Relaxed structures: P4/nmm LiOH(001) on Pnma Sr2Ge(100)

4 cells of LiOH(001) on 1 of Sr2Ge(100), with [110] along [010]; the film is strained by +3.7% and −3.5% in the plane and +0.4% along its normal. The learned potential PET-MAD placed the film on the substrate, for up to three pairs of terminations. DFT then relaxed up to 6 Å on each side of the interface, with the rest of the substrate held and the rest of the film rigid, and the same atoms of each slab alone.

The interface (12 Ge, 40 H, 40 Li, 40 O and 24 Sr atoms), relaxed in r2SCAN+rVV10:
156
Lattice="5.1402 0 0 0 9.5694 0 0 0 57.6" pbc="T T F"
Sr 1.286 7.729 6.743
Sr 1.284 3.782 7.226
Ge 3.856 5.863 7.973
Ge 1.287 0.982 8.447
Sr 3.858 8.996 9.097
Sr 3.861 3.115 10.074
Sr 1.289 6.472 10.436
Sr 1.285 0.746 11.601
Ge 3.855 8.595 12.302
Ge 1.285 3.81 12.359
Sr 3.855 5.537 13.126
Sr 3.855 1.677 14.207
Sr 1.285 7.893 14.509
Sr 1.285 4.032 15.59
Ge 1.285 0.974 16.414
Ge 3.855 5.759 16.357
Sr 3.855 8.817 17.181
Sr 3.855 3.108 18.263
Sr 1.285 6.461 18.564
Sr 1.285 0.753 19.646
Ge 3.855 8.595 20.412
Ge 1.285 3.81 20.469
Sr 3.855 5.537 21.236
Sr 3.855 1.677 22.318
Sr 1.285 7.893 22.619
Sr 1.285 4.032 23.701
Ge 1.285 0.974 24.525
Ge 3.855 5.759 24.467
Sr 3.859 8.802 25.282
Sr 3.866 3.14 26.373
Sr 1.354 6.427 26.812
Sr 1.256 0.613 27.731
Ge 3.818 8.652 28.466
Ge 1.305 3.754 28.764
Sr 4.019 5.812 29.65
Sr 3.752 1.962 29.993
H 0.032 7.812 30.862
H 2.885 9.373 30.974
H 2.29 4.561 31.051
H 0.59 2.928 31.175
O 0.054 7.306 31.707
O 2.833 0.303 31.831
O 2.785 4.908 31.849
O 0.154 2.587 32.007
Li 1.41 6.178 32.499
Li 1.446 8.556 32.533
Li 1.49 1.362 32.724
Li 3.974 6.186 32.721
Li 4.025 8.552 32.688
Li 4.04 3.796 32.849
Li 4.094 1.353 32.921
Li 1.468 3.795 32.946
O 2.674 7.371 33.446
O 0.232 0.106 33.558
O 0.162 5.074 33.576
O 2.769 2.551 33.659
H 2.557 7.37 34.4
H 0.33 0.018 34.51
H 0.203 5.222 34.525
H 2.743 2.498 34.618
H 2.753 0.172 35.059
H 0.172 2.597 35.059
H 2.768 4.992 35.059
H 0.152 7.398 35.059
O 2.747 0.198 36.02
O 0.177 2.591 36.02
O 2.747 4.983 36.02
O 0.177 7.375 36.02
Li 1.461 1.394 36.863
Li 4.031 1.395 36.864
Li 1.461 3.787 36.864
Li 4.031 3.787 36.863
Li 1.461 6.179 36.863
Li 4.031 6.179 36.864
Li 1.461 8.572 36.864
Li 4.031 8.571 36.863
O 0.176 0.199 37.706
O 2.746 2.591 37.706
O 0.176 4.983 37.706
O 2.746 7.376 37.706
H 0.176 0.201 38.671
H 2.746 2.593 38.671
H 0.176 4.985 38.671
H 2.746 7.378 38.671
H 2.748 0.199 39.161
H 0.178 2.592 39.161
H 2.748 4.984 39.161
H 0.178 7.376 39.161
O 2.747 0.198 40.125
O 0.177 2.591 40.125
O 2.747 4.983 40.125
O 0.177 7.375 40.125
Li 1.461 1.394 40.968
Li 4.031 1.395 40.969
Li 1.461 3.787 40.969
Li 4.031 3.787 40.968
Li 1.461 6.179 40.968
Li 4.031 6.179 40.969
Li 1.461 8.572 40.969
Li 4.031 8.571 40.968
O 0.176 0.199 41.812
O 2.746 2.591 41.812
O 0.176 4.983 41.812
O 2.746 7.376 41.812
H 0.176 0.201 42.776
H 2.746 2.593 42.776
H 0.176 4.985 42.776
H 2.746 7.378 42.776
H 2.748 0.199 43.266
H 0.178 2.592 43.266
H 2.748 4.984 43.266
H 0.178 7.376 43.266
O 2.747 0.198 44.23
O 0.177 2.591 44.23
O 2.747 4.983 44.23
O 0.177 7.375 44.23
Li 1.461 1.394 45.073
Li 4.031 1.395 45.074
Li 1.461 3.787 45.074
Li 4.031 3.787 45.073
Li 1.461 6.179 45.073
Li 4.031 6.179 45.074
Li 1.461 8.572 45.074
Li 4.031 8.571 45.073
O 0.176 0.199 45.917
O 2.746 2.591 45.917
O 0.176 4.983 45.917
O 2.746 7.376 45.917
H 0.169 0.198 46.876
H 2.74 2.59 46.876
H 0.169 4.982 46.876
H 2.74 7.375 46.876
H 2.746 0.197 47.357
H 0.176 2.59 47.357
H 2.746 4.982 47.357
H 0.176 7.374 47.357
O 2.755 0.203 48.316
O 0.185 2.595 48.316
O 2.755 4.987 48.316
O 0.185 7.38 48.316
Li 1.465 1.398 49.16
Li 4.037 1.4 49.161
Li 1.467 3.792 49.161
Li 4.035 3.791 49.16
Li 1.465 6.183 49.16
Li 4.037 6.185 49.161
Li 1.467 8.577 49.161
Li 4.035 8.575 49.16
O 0.182 0.203 50.002
O 2.752 2.595 50.002
O 0.182 4.988 50.002
O 2.752 7.38 50.002
H 0.18 0.196 50.959
H 2.75 2.588 50.959
H 0.18 4.98 50.959
H 2.75 7.373 50.959

The strained slab of P4/nmm LiOH(001) alone (40 H, 40 Li and 40 O atoms), relaxed in r2SCAN+rVV10:
120
Lattice="5.1402 0 0 0 9.5694 0 0 0 33.6" pbc="T T F"
H 2.748 0.205 6.805
H 0.178 2.598 6.805
H 2.748 4.99 6.805
H 0.178 7.383 6.805
O 2.75 0.209 7.761
O 0.18 2.601 7.761
O 2.75 4.994 7.761
O 0.18 7.386 7.761
Li 1.465 1.406 8.602
Li 4.035 1.406 8.603
Li 1.464 3.798 8.603
Li 4.035 3.798 8.602
Li 1.465 6.19 8.602
Li 4.035 6.19 8.603
Li 1.464 8.583 8.603
Li 4.035 8.583 8.602
O 0.181 0.209 9.445
O 2.751 2.602 9.445
O 0.181 4.994 9.445
O 2.751 7.387 9.445
H 0.173 0.205 10.405
H 2.743 2.598 10.405
H 0.173 4.99 10.405
H 2.743 7.383 10.405
H 2.745 0.212 10.896
H 0.175 2.605 10.896
H 2.745 4.997 10.896
H 0.175 7.389 10.896
O 2.75 0.212 11.856
O 0.179 2.605 11.856
O 2.75 4.997 11.856
O 0.179 7.389 11.856
Li 1.464 1.408 12.699
Li 4.034 1.409 12.7
Li 1.464 3.801 12.7
Li 4.034 3.8 12.699
Li 1.464 6.193 12.699
Li 4.034 6.193 12.7
Li 1.464 8.586 12.7
Li 4.034 8.585 12.699
O 0.178 0.213 13.543
O 2.749 2.605 13.543
O 0.178 4.997 13.543
O 2.749 7.39 13.543
H 0.178 0.214 14.507
H 2.748 2.607 14.507
H 0.178 4.999 14.507
H 2.748 7.391 14.507
H 2.751 0.213 14.997
H 0.181 2.606 14.997
H 2.751 4.998 14.997
H 0.181 7.39 14.997
O 2.75 0.212 15.961
O 0.179 2.605 15.961
O 2.75 4.997 15.961
O 0.179 7.389 15.961
Li 1.464 1.408 16.804
Li 4.034 1.409 16.805
Li 1.464 3.801 16.805
Li 4.034 3.8 16.804
Li 1.464 6.193 16.804
Li 4.034 6.193 16.805
Li 1.464 8.586 16.805
Li 4.034 8.585 16.804
O 0.178 0.213 17.648
O 2.749 2.605 17.648
O 0.178 4.997 17.648
O 2.749 7.39 17.648
H 0.178 0.214 18.612
H 2.748 2.607 18.612
H 0.178 4.999 18.612
H 2.748 7.391 18.612
H 2.751 0.213 19.102
H 0.181 2.606 19.102
H 2.751 4.998 19.102
H 0.181 7.39 19.102
O 2.75 0.212 20.066
O 0.179 2.605 20.066
O 2.75 4.997 20.066
O 0.179 7.389 20.066
Li 1.464 1.408 20.909
Li 4.034 1.409 20.91
Li 1.464 3.801 20.91
Li 4.034 3.8 20.909
Li 1.464 6.193 20.909
Li 4.034 6.193 20.91
Li 1.464 8.586 20.91
Li 4.034 8.585 20.909
O 0.178 0.213 21.753
O 2.749 2.605 21.753
O 0.178 4.997 21.753
O 2.749 7.39 21.753
H 0.172 0.212 22.712
H 2.742 2.604 22.712
H 0.172 4.996 22.712
H 2.742 7.389 22.712
H 2.748 0.211 23.193
H 0.178 2.603 23.193
H 2.748 4.996 23.193
H 0.178 7.388 23.193
O 2.758 0.217 24.152
O 0.188 2.609 24.152
O 2.758 5.001 24.152
O 0.188 7.394 24.152
Li 1.468 1.412 24.996
Li 4.04 1.414 24.997
Li 1.47 3.806 24.997
Li 4.038 3.805 24.996
Li 1.468 6.197 24.996
Li 4.04 6.199 24.997
Li 1.47 8.591 24.997
Li 4.038 8.589 24.996
O 0.185 0.217 25.839
O 2.755 2.609 25.839
O 0.185 5.002 25.839
O 2.755 7.394 25.839
H 0.182 0.21 26.795
H 2.752 2.602 26.795
H 0.182 4.994 26.795
H 2.752 7.387 26.795
